Relaxed structures: Fm-3m Ag(111) on Pnma NiSi(111)

11 cells of Ag(111) on 2 of NiSi(111), with [2-31] along [10-1]; the film is strained by −1.0% and −3.4% in the plane and +1.9% along its normal. The learned potential PET-MAD placed the film on the substrate, for up to three pairs of terminations. DFT then relaxed up to 6 Å on each side of the interface, with the rest of the substrate held and the rest of the film rigid, and the same atoms of each slab alone.

The interface (Ag55Ni40Si40), relaxed in r2SCAN+rVV10:
135
Lattice="4.2806 6.2264 0 -7.9145 6.2264 0 0 0 35.84" pbc="T T F"
Si -3.016 2.707 6.588
Si -4.833 8.934 6.588
Ni -1.384 1.145 6.78
Si -4.794 5.717 6.757
Si 1.303 5.717 6.757
Si -7.133 6.461 6.768
Si -1.036 6.461 6.768
Ni -3.201 7.371 6.78
Ni -2.573 4.868 7.03
Ni -4.39 11.094 7.03
Si -0.727 3.432 7.159
Si -2.544 9.659 7.159
Ni -4.67 3.71 7.896
Ni 1.428 3.71 7.896
Ni -5.527 7.452 8.217
Ni 0.57 7.452 8.217
Si -1.451 1.576 8.961
Si -3.268 7.802 8.961
Ni -7.674 6.249 9.129
Ni -1.576 6.249 9.129
Si -2.973 4.47 9.276
Si -5.417 5.456 9.311
Si 0.68 5.456 9.311
Si -4.79 10.696 9.276
Ni -0.721 3.718 9.527
Ni -2.538 9.944 9.527
Si 0.983 2.192 9.674
Si -0.834 8.418 9.674
Ni -2.88 2.489 10.447
Ni -4.697 8.715 10.447
Ni -3.729 6.234 10.681
Ni 2.368 6.234 10.681
Si -7.58 6.536 11.409
Si -1.482 6.536 11.409
Ni -5.871 5.009 11.62
Ni 0.227 5.009 11.62
Si -1.182 3.246 11.763
Si -3.622 4.249 11.822
Si 2.475 4.249 11.822
Si -2.999 9.472 11.763
Ni 1.067 2.486 11.966
Ni -0.75 8.712 11.966
Si -5.139 7.185 12.177
Si 0.959 7.185 12.177
Ni -1.071 1.262 12.882
Ni -2.895 7.486 12.892
Ni -1.909 5.01 13.149
Ni -3.714 11.225 13.148
Si -5.781 5.31 13.938
Si 0.31 5.307 13.929
Ni -4.073 3.772 14.087
Ni 2.017 3.768 14.078
Si 0.622 1.987 14.291
Si -1.813 3.016 14.289
Si -1.188 8.214 14.276
Si -3.652 9.232 14.315
Ni -5.04 7.464 14.488
Ni 1.073 7.468 14.466
Si -3.292 5.977 14.64
Si 2.81 5.967 14.596
Ni -7.159 6.25 15.506
Ni -1.071 6.235 15.492
Ni -0.145 3.751 15.645
Ni -1.979 9.982 15.637
Si -3.995 4.202 16.325
Si 2.118 4.193 16.317
Ni -2.27 2.644 16.523
Ni -4.083 8.861 16.587
Ni 2.727 6.358 16.782
Si 0.567 7.196 16.841
Si -1.92 8.015 16.796
Si -0.128 1.806 16.879
Ni -3.371 6.342 16.868
Si -5.558 7.181 16.914
Si -1.655 4.713 17.247
Si -3.51 10.984 17.238
Ni -5.602 5.091 17.616
Ni 0.523 5.172 17.564
Ni -0.262 8.947 17.849
Ni 1.521 2.784 17.882
Ag -2.592 8.379 19.326
Ag -2.222 2.642 19.362
Ag 2.375 5.978 19.454
Ag -4.932 6.766 19.525
Ag -2.415 5.505 19.554
Ag 0.308 1.467 19.726
Ag -0.136 7.083 19.656
Ag -2.931 11.187 19.74
Ag 0.107 4.221 19.845
Ag -5.094 9.494 19.919
Ag -4.681 3.957 19.96
Ag -3.322 6.884 21.937
Ag 1.508 7.437 21.962
Ag -0.53 2.85 22.124
Ag -3.009 4.038 22.103
Ag 1.761 4.621 22.119
Ag -0.79 5.731 22.091
Ag 4.008 6.27 22.079
Ag -5.884 7.988 22.098
Ag -1.043 8.529 22.069
Ag -3.542 9.681 22.141
Ag -5.604 5.226 22.162
Ag -1.167 1.422 24.473
Ag 1.109 3.12 24.473
Ag -1.438 4.252 24.473
Ag -3.986 5.384 24.473
Ag 0.838 5.95 24.473
Ag -6.534 6.516 24.473
Ag -1.71 7.082 24.473
Ag -4.258 8.214 24.473
Ag 0.566 8.78 24.473
Ag -1.982 9.912 24.473
Ag -4.529 11.044 24.473
Ag 0.444 1.621 26.866
Ag -2.103 2.753 26.866
Ag -4.651 3.886 26.866
Ag 0.173 4.452 26.866
Ag -2.375 5.584 26.866
Ag 2.449 6.15 26.866
Ag -4.923 6.716 26.866
Ag -0.099 7.282 26.866
Ag -2.646 8.414 26.866
Ag -5.194 9.546 26.866
Ag -2.918 11.244 26.866
Ag -0.492 2.945 29.273
Ag -3.04 4.077 29.273
Ag 1.784 4.643 29.273
Ag -5.587 5.209 29.273
Ag -0.764 5.775 29.273
Ag 4.06 6.341 29.273
Ag -3.311 6.907 29.273
Ag 1.512 7.473 29.273
Ag -5.859 8.039 29.273
Ag -1.035 8.605 29.273
Ag -3.583 9.737 29.273

The strained slab of Fm-3m Ag(111) alone (Ag55), relaxed in r2SCAN+rVV10:
55
Lattice="4.2806 6.2264 0 -7.9145 6.2264 0 0 0 23.04" pbc="T T F"
Ag 0.423 1.542 6.719
Ag -2.125 2.677 6.723
Ag -4.672 3.809 6.721
Ag 0.152 4.374 6.72
Ag -2.394 5.508 6.721
Ag 2.428 6.071 6.717
Ag -4.943 6.637 6.718
Ag -0.12 7.206 6.722
Ag -2.669 8.336 6.722
Ag -5.217 9.466 6.717
Ag -2.941 11.163 6.722
Ag -0.502 2.885 9.134
Ag -3.051 4.015 9.133
Ag 1.774 4.585 9.132
Ag -5.596 5.152 9.135
Ag -0.776 5.713 9.134
Ag 4.051 6.285 9.132
Ag -3.323 6.846 9.133
Ag 1.499 7.412 9.133
Ag -5.866 7.982 9.129
Ag -1.048 8.546 9.133
Ag -3.592 9.681 9.132
Ag -1.154 1.406 11.523
Ag 1.122 3.104 11.523
Ag -1.426 4.237 11.523
Ag -3.974 5.369 11.523
Ag 0.85 5.935 11.523
Ag -6.521 6.501 11.523
Ag -1.698 7.067 11.523
Ag -4.245 8.199 11.523
Ag 0.579 8.765 11.523
Ag -1.969 9.897 11.523
Ag -4.517 11.029 11.523
Ag 0.457 1.606 13.916
Ag -2.091 2.738 13.916
Ag -4.639 3.87 13.916
Ag 0.185 4.436 13.916
Ag -2.362 5.568 13.916
Ag 2.461 6.134 13.916
Ag -4.91 6.7 13.916
Ag -0.086 7.266 13.916
Ag -2.634 8.399 13.916
Ag -5.182 9.531 13.916
Ag -2.906 11.229 13.916
Ag -0.479 2.93 16.323
Ag -3.027 4.062 16.323
Ag 1.797 4.628 16.323
Ag -5.575 5.194 16.323
Ag -0.751 5.76 16.323
Ag 4.073 6.326 16.323
Ag -3.299 6.892 16.323
Ag 1.525 7.458 16.323
Ag -5.846 8.024 16.323
Ag -1.023 8.59 16.323
Ag -3.57 9.722 16.323

The interface (Ag55Ni40Si40), relaxed in r2SCAN+rVV10:
135
Lattice="4.2806 6.2264 0 -7.9145 6.2264 0 0 0 35.84" pbc="T T F"
Ni -5.175 7.168 6.555
Ni 0.923 7.168 6.555
Si -1.191 1.406 6.844
Si -3.008 7.633 6.844
Si -5.209 5.046 7.031
Si 0.888 5.046 7.031
Si -2.879 4.424 7.173
Ni -7.399 6.068 7.163
Ni -1.302 6.068 7.163
Si -4.696 10.65 7.173
Ni -0.696 3.553 7.426
Ni -2.513 9.779 7.426
Si 1.106 2.139 7.5
Si -0.711 8.365 7.5
Ni -2.784 2.45 8.362
Ni -4.601 8.677 8.362
Ni -3.675 6.186 8.572
Ni 2.422 6.186 8.572
Si -7.558 6.534 9.323
Si -1.461 6.534 9.323
Ni -5.838 5 9.469
Ni 0.259 5 9.469
Si -1.139 3.247 9.681
Si -3.596 4.207 9.685
Si 2.502 4.207 9.685
Si -2.955 9.473 9.681
Ni 1.093 2.459 9.853
Ni -0.724 8.685 9.853
Si -5.112 7.145 10.043
Si 0.985 7.145 10.043
Ni -1.063 1.245 10.797
Ni -2.88 7.471 10.797
Ni -1.905 4.991 11.06
Ni -3.722 11.217 11.06
Si -5.763 5.287 11.768
Si 0.335 5.287 11.768
Ni -4.054 3.76 11.979
Ni 2.044 3.76 11.979
Si 0.635 1.997 12.122
Si -1.182 8.223 12.122
Si -1.805 3 12.181
Si -3.622 9.226 12.181
Ni -5.031 7.463 12.324
Ni 1.067 7.463 12.324
Si -3.322 5.936 12.536
Si 2.776 5.936 12.536
Ni -7.175 6.23 13.248
Ni -1.077 6.229 13.246
Ni -0.094 3.757 13.517
Ni -1.916 9.989 13.515
Si -3.957 4.077 14.284
Si 2.137 4.086 14.288
Ni -2.264 2.523 14.451
Ni -4.077 8.759 14.466
Si -0.013 1.752 14.626
Si -5.477 6.981 14.628
Si 0.613 6.966 14.636
Si -1.823 7.98 14.626
Ni -3.224 6.23 14.83
Ni 2.867 6.237 14.825
Si -1.489 4.715 15.002
Si -3.301 10.959 15.013
Ni -5.329 5.038 15.842
Ni 1.647 2.507 15.948
Ni 0.747 5.025 15.851
Ni -0.152 8.716 15.96
Si -2.218 2.83 16.76
Si -4.053 9.126 16.758
Ni -0.438 1.393 16.9
Ni -2.29 7.628 16.876
Ni -1.578 5.13 17.181
Si -6.133 6.823 17.213
Ni -3.386 11.357 17.215
Si -3.762 6.032 17.313
Si 2.322 6.064 17.273
Si -0.057 6.834 17.286
Si -1.704 9.74 17.423
Si 0.069 3.511 17.518
Ni -3.816 3.898 17.833
Ni 2.225 3.946 17.816
Ag -4.321 7.965 19.246
Ag -1.76 6.775 19.515
Ag -1.21 1.09 19.606
Ag 0.796 5.582 19.63
Ag -1.561 3.933 19.666
Ag -6.583 6.229 19.699
Ag 0.511 8.392 19.767
Ag 1.04 2.784 19.868
Ag -1.964 9.624 19.853
Ag -4.479 10.752 19.907
Ag -4.036 5.2 19.961
Ag -2.721 8.092 22.033
Ag 0.366 1.315 22.143
Ag -2.14 2.466 22.089
Ag 0.117 4.177 22.14
Ag 2.377 5.884 22.135
Ag -0.171 6.978 22.091
Ag -5.235 9.257 22.15
Ag -2.403 5.309 22.172
Ag -4.995 6.48 22.164
Ag -0.403 9.814 22.2
Ag -2.942 10.965 22.198
Ag -0.539 2.691 24.53
Ag -3.087 3.823 24.53
Ag 1.737 4.389 24.53
Ag -5.634 4.955 24.53
Ag -0.811 5.521 24.53
Ag 4.013 6.087 24.53
Ag -3.358 6.654 24.53
Ag 1.466 7.22 24.53
Ag -5.906 7.786 24.53
Ag -1.082 8.352 24.53
Ag -3.63 9.484 24.53
Ag -1.204 1.193 26.924
Ag 1.072 2.891 26.924
Ag -1.476 4.023 26.924
Ag -4.023 5.155 26.924
Ag 0.801 5.721 26.924
Ag -6.571 6.287 26.924
Ag -1.747 6.853 26.924
Ag -4.295 7.985 26.924
Ag 0.529 8.551 26.924
Ag -2.019 9.684 26.924
Ag -4.566 10.816 26.924
Ag 0.407 1.385 29.331
Ag -2.14 2.517 29.331
Ag 0.136 4.215 29.331
Ag -2.412 5.347 29.331
Ag 2.412 5.913 29.331
Ag -4.96 6.479 29.331
Ag -0.136 7.045 29.331
Ag -2.683 8.177 29.331
Ag -5.231 9.309 29.331
Ag -0.407 9.875 29.331
Ag -2.955 11.007 29.331

The interface (Ag55Ni40Si40), relaxed in r2SCAN+rVV10:
135
Lattice="4.2806 6.2264 0 -7.9145 6.2264 0 0 0 36" pbc="T T F"
Ni 1.601 3.507 6.506
Ni -0.216 9.733 6.506
Ni -5.246 7.321 6.902
Ni 0.852 7.321 6.902
Si -1.274 1.474 7.265
Si -3.092 7.7 7.265
Si -2.858 4.412 7.62
Si -5.335 5.252 7.566
Si 0.762 5.252 7.566
Ni -7.493 6.112 7.633
Ni -1.395 6.112 7.633
Si -4.675 10.638 7.62
Ni -0.702 3.598 7.921
Ni -2.519 9.825 7.921
Si 1.026 2.068 8.057
Si -0.791 8.295 8.057
Ni -2.786 2.448 8.858
Ni -4.603 8.675 8.858
Ni -3.705 6.184 8.986
Ni 2.393 6.184 8.986
Si -7.578 6.51 9.823
Si -1.48 6.51 9.823
Ni -5.837 5.004 9.962
Ni 0.26 5.004 9.962
Si -1.138 3.248 10.158
Si -3.593 4.221 10.151
Si 2.504 4.22 10.151
Si -2.955 9.474 10.158
Ni 1.095 2.46 10.331
Ni -0.722 8.687 10.331
Si -5.106 7.143 10.521
Si 0.991 7.142 10.521
Ni -1.069 1.246 11.277
Ni -2.886 7.473 11.277
Ni -1.907 4.987 11.545
Ni -3.724 11.213 11.545
Si -5.763 5.287 12.251
Si 0.335 5.287 12.251
Ni -4.054 3.76 12.462
Ni 2.044 3.76 12.462
Si 0.635 1.997 12.605
Si -1.182 8.223 12.605
Si -1.805 3 12.665
Si -3.622 9.226 12.665
Ni -5.031 7.463 12.808
Ni 1.067 7.463 12.808
Si -3.329 5.929 13.03
Si 2.77 5.931 13.039
Ni -7.18 6.229 13.733
Ni -1.077 6.23 13.734
Ni -0.091 3.759 13.993
Ni -1.913 9.981 13.998
Si -3.947 4.047 14.76
Si 2.145 4.053 14.766
Ni -2.241 2.513 14.971
Ni -4.06 8.742 14.953
Si -5.479 6.984 15.085
Si 0.614 6.993 15.105
Si 0.009 1.765 15.155
Si -1.815 7.984 15.15
Ni -3.223 6.23 15.296
Ni 2.877 6.232 15.317
Si -1.507 4.686 15.474
Si -3.336 10.913 15.479
Ni -5.345 5.026 16.255
Ni 0.772 5.04 16.277
Ni -6.174 8.723 16.484
Ni -0.113 8.749 16.487
Si -4.053 9.077 17.339
Ni -0.422 1.374 17.401
Si -2.226 2.862 17.372
Ni -2.242 7.575 17.408
Ni -1.492 5.058 17.641
Si -3.651 5.778 17.616
Si 2.425 5.845 17.709
Si -6.093 6.773 17.671
Si -0.012 6.792 17.688
Ni -3.326 11.319 17.652
Si 0.285 3.535 17.906
Si -1.66 9.748 17.902
Ag -3.205 4.189 19.706
Ag 1.39 7.573 19.742
Ag -5.754 5.302 19.939
Ag -3.511 7.045 19.887
Ag -6.072 8.15 19.892
Ag -3.77 9.835 19.945
Ag 1.584 4.721 19.985
Ag 3.897 6.433 19.956
Ag -0.71 3.054 20.102
Ag -0.945 5.928 20.067
Ag -1.168 8.692 20.093
Ag -2.359 2.802 22.297
Ag -2.611 5.628 22.325
Ag 2.231 6.218 22.327
Ag -5.144 6.78 22.318
Ag -5.411 9.597 22.338
Ag 0.22 1.665 22.384
Ag -4.862 3.97 22.365
Ag -0.046 4.516 22.422
Ag -0.308 7.338 22.4
Ag -2.877 8.456 22.359
Ag -3.136 11.299 22.364
Ag -1.395 1.459 24.748
Ag 0.881 3.157 24.748
Ag -1.667 4.289 24.748
Ag 3.157 4.855 24.748
Ag -4.214 5.421 24.748
Ag 0.609 5.987 24.748
Ag -6.762 6.553 24.748
Ag -1.938 7.119 24.748
Ag -4.486 8.251 24.748
Ag 0.338 8.817 24.748
Ag -2.21 9.949 24.748
Ag -0.73 2.957 27.141
Ag -3.278 4.089 27.141
Ag 1.546 4.655 27.141
Ag -5.825 5.221 27.141
Ag -1.002 5.787 27.141
Ag 3.822 6.353 27.141
Ag -3.549 6.919 27.141
Ag 1.274 7.486 27.141
Ag -6.097 8.052 27.141
Ag -1.273 8.617 27.141
Ag -3.821 9.75 27.141
Ag 0.206 1.634 29.548
Ag -2.342 2.766 29.548
Ag -4.889 3.898 29.548
Ag -0.065 4.464 29.548
Ag -2.613 5.596 29.548
Ag 2.211 6.162 29.548
Ag -5.161 6.728 29.548
Ag -0.337 7.294 29.548
Ag -2.885 8.426 29.548
Ag -5.432 9.558 29.548
Ag -3.156 11.256 29.548
